Relaxed structures from a DFT study of atomic Cl adsorbed on fluorinated bixbyite In2O3(111), with 3.4 bridging F per nm²

They can include metastable forms and reference structures, such as a clean host or a free molecule. Learned potentials proposed many of the starting structures, and made any amorphous part.

A slab (ClF12In48O66, net moment 1 μB), relaxed in r2SCAN+rVV10 with the first 43 atoms held:
127
Lattice="14.3236 0 0 -7.1618 12.4046 0 0 0 26" pbc="T T F"
F 4.151 0.143 5.001
F 12.12 3.526 5
F 5.206 8.733 5
F -0.077 6.39 5.285
F 1.662 9.144 5.285
F -1.592 9.274 5.285
O 3.451 6.006 5.653
O -3.689 6.41 5.653
O 0.231 12.391 5.653
O 8.844 3.03 5.839
O 5.36 3.228 5.839
O 7.274 6.145 5.839
O 10.521 0.148 5.889
O 2.026 3.216 5.889
O 8.93 9.039 5.889
In -1.907 5.341 6.19
In 3.485 8.084 6.189
In -1.586 11.382 6.19
In 3.672 1.929 6.34
In 7.034 1.99 6.258
In 10.812 2.217 6.339
In 9.079 5.097 6.258
In 5.365 5.315 6.258
In 6.994 8.256 6.339
In -0.003 8.269 6.433
In 1.715 5.209 6.535
In -3.512 8.311 6.535
In 1.789 11.287 6.535
In 0.351 2.24 6.654
In -5.401 10.977 6.654
In 5.042 11.591 6.654
O 1.878 0.639 6.799
O 12.827 1.309 6.797
O 6.772 10.455 6.797
O -0.246 4.362 7.107
O 3.502 10.012 7.106
O -3.265 10.432 7.107
O 5.278 0.785 7.202
O 11.001 4.179 7.202
O 5.2 7.438 7.201
O -1.668 7.31 7.318
O 1.661 7.307 7.317
O -0.001 10.191 7.318
O 7.315 2.261 8.317
O 5.459 4.947 8.316
O 8.706 5.216 8.313
O 10.559 1.844 8.533
O 3.481 2.334 8.532
O 7.436 8.22 8.54
O 1.939 4.869 8.714
O -3.92 8.294 8.698
O 1.973 11.642 8.708
O 0.297 2.035 8.843
O -5.56 11.132 8.841
O 5.25 11.641 8.846
In 2.05 0.861 9.146
In 5.423 1.295 9.2
In 12.543 1.351 9.162
In 10.492 4.049 9.201
In 5.581 7.062 9.205
In 6.872 10.186 9.162
In -0.017 4.17 9.333
In -3.561 10.321 9.327
In 3.551 10.321 9.346
In 7.173 4.139 9.352
In 3.838 4.202 9.424
In 8.76 1.209 9.453
In 1.779 6.909 9.485
In 8.902 6.982 9.455
In -2.076 7.4 9.473
In 0.27 10.504 9.47
O -0.312 6.258 9.812
O 1.899 8.999 9.827
O -1.598 9.556 9.801
O -1.931 3.398 9.93
O 5.168 9.019 9.946
O -3.266 12.379 9.914
O 6.888 0.104 10.107
O 10.795 5.922 10.103
O 3.806 6.333 10.156
O 5.6 3.064 10.365
O 8.884 3.333 10.373
O 6.993 6.021 10.38
O 1.684 0.977 11.313
O 12.669 0.982 11.309
O 7.154 10.49 11.302
O 9.155 0.879 11.455
O 0.235 3.966 11.546
O 3.352 4.016 11.459
O 8.992 7.498 11.452
O -3.865 10.21 11.535
O 3.606 10.649 11.555
O 1.573 6.854 11.703
O -1.999 7.628 11.686
O 0.406 10.333 11.688
In -1.718 3.111 12.095
In -0.371 6.174 12.069
In 2.001 9.035 12.082
In 5.326 9.405 12.117
In -1.679 9.654 12.054
In -3.654 12.321 12.053
In -0.001 0.006 12.171
In 7.358 0.038 12.296
In 10.622 6.361 12.303
In 10.849 0.186 12.448
In 1.828 2.937 12.441
In 5.351 3.217 12.444
In 3.51 6.059 12.36
In 7.291 6.322 12.449
In 8.739 9.314 12.441
In 9 2.974 12.451
O -2.033 5.098 12.748
O -1.765 11.661 12.732
O 3.761 8.126 12.768
O 3.711 1.924 12.903
O 7.092 2.137 12.88
O 8.947 5.065 12.867
O 5.464 5.263 12.88
O 10.913 2.271 13.017
O 6.901 8.328 13.01
F -5.542 11.439 13.32
F 5.504 11.536 13.34
F 0.113 1.874 13.363
F 2.253 4.71 13.645
F -4.186 8.133 13.641
F 1.942 11.966 13.639
Cl 0.01 8.282 13.888

A slab (ClF12In48O66, net moment 1 μB), relaxed in r2SCAN+rVV10 with the first 43 atoms held:
127
Lattice="14.3236 0 0 -7.1618 12.4046 0 0 0 26" pbc="T T F"
F 4.151 0.143 5.001
F 12.12 3.526 5
F 5.206 8.733 5
F -0.077 6.39 5.285
F 1.662 9.144 5.285
F -1.592 9.274 5.285
O 3.451 6.006 5.653
O -3.689 6.41 5.653
O 0.231 12.391 5.653
O 8.844 3.03 5.839
O 5.36 3.228 5.839
O 7.274 6.145 5.839
O 10.521 0.148 5.889
O 2.026 3.216 5.889
O 8.93 9.039 5.889
In -1.907 5.341 6.19
In 3.485 8.084 6.189
In -1.586 11.382 6.19
In 3.672 1.929 6.34
In 7.034 1.99 6.258
In 10.812 2.217 6.339
In 9.079 5.097 6.258
In 5.365 5.315 6.258
In 6.994 8.256 6.339
In -0.003 8.269 6.433
In 1.715 5.209 6.535
In -3.512 8.311 6.535
In 1.789 11.287 6.535
In 0.351 2.24 6.654
In -5.401 10.977 6.654
In 5.042 11.591 6.654
O 1.878 0.639 6.799
O 12.827 1.309 6.797
O 6.772 10.455 6.797
O -0.246 4.362 7.107
O 3.502 10.012 7.106
O -3.265 10.432 7.107
O 5.278 0.785 7.202
O 11.001 4.179 7.202
O 5.2 7.438 7.201
O -1.668 7.31 7.318
O 1.661 7.307 7.317
O -0.001 10.191 7.318
O 7.317 2.257 8.33
O 5.483 4.964 8.34
O 8.735 5.227 8.352
O 10.543 1.838 8.531
O 3.49 2.372 8.522
O 7.462 8.217 8.555
O 1.942 4.877 8.707
O -3.913 8.278 8.711
O 1.952 11.614 8.707
O 0.291 2.022 8.825
O -5.568 11.156 8.812
O 5.248 11.647 8.828
In 2.068 0.884 9.135
In 12.536 1.346 9.141
In 6.885 10.194 9.147
In 5.432 1.31 9.203
In 10.493 4.04 9.207
In 5.59 7.074 9.21
In 0.002 4.135 9.303
In 3.562 10.322 9.306
In -3.568 10.356 9.276
In 8.746 1.166 9.438
In 7.183 4.155 9.389
In 3.84 4.234 9.461
In 1.791 6.918 9.471
In 8.917 7.002 9.538
In -2.056 7.4 9.476
In 0.233 10.452 9.501
O -0.294 6.242 9.784
O 1.881 9.017 9.799
O -1.639 9.513 9.841
O 3.909 0.015 9.891
O -1.929 3.385 9.931
O 5.184 9.044 9.922
O 6.867 0.029 10.114
O 10.843 5.919 10.136
O 3.781 6.429 10.119
O 5.625 3.062 10.385
O 8.891 3.286 10.386
O 7.042 6.08 10.422
O 12.649 0.938 11.278
O 1.662 0.999 11.278
O 7.161 10.497 11.28
O 9.118 0.751 11.437
O -3.985 10.314 11.363
O 0.276 3.915 11.489
O 3.364 4.092 11.469
O 3.617 10.634 11.51
O 9.127 7.479 11.607
O 1.508 6.951 11.816
O -1.864 7.562 11.833
O 0.318 10.149 11.858
In -0.318 5.997 11.968
In 2.085 9.075 11.988
In 0.007 0.009 12.14
In -1.69 3.008 12.093
In 5.363 9.411 12.086
In -1.975 9.626 12.094
In -3.669 12.383 12.056
In 3.522 6.055 12.319
In -3.588 6.271 12.313
In 0.125 12.308 12.308
In 10.852 0.125 12.444
In 8.941 2.714 12.431
In 1.914 2.936 12.429
In 5.257 3.164 12.462
O 8.9 4.847 12.531
In 7.281 6.349 12.521
In 8.781 9.375 12.451
O 3.797 8.128 12.744
O -1.837 11.598 12.737
O -1.973 4.984 12.757
O 7.017 2.008 12.872
O 5.499 5.242 12.888
O 3.673 1.858 12.999
O 10.895 2.186 13.008
O 6.947 8.374 13.001
F 0.027 1.894 13.304
F -5.571 11.466 13.318
F 5.501 11.497 13.314
F -3.67 8.989 13.521
F 2.167 4.759 13.626
F 1.949 11.887 13.633
Cl 9.332 6.241 14.519
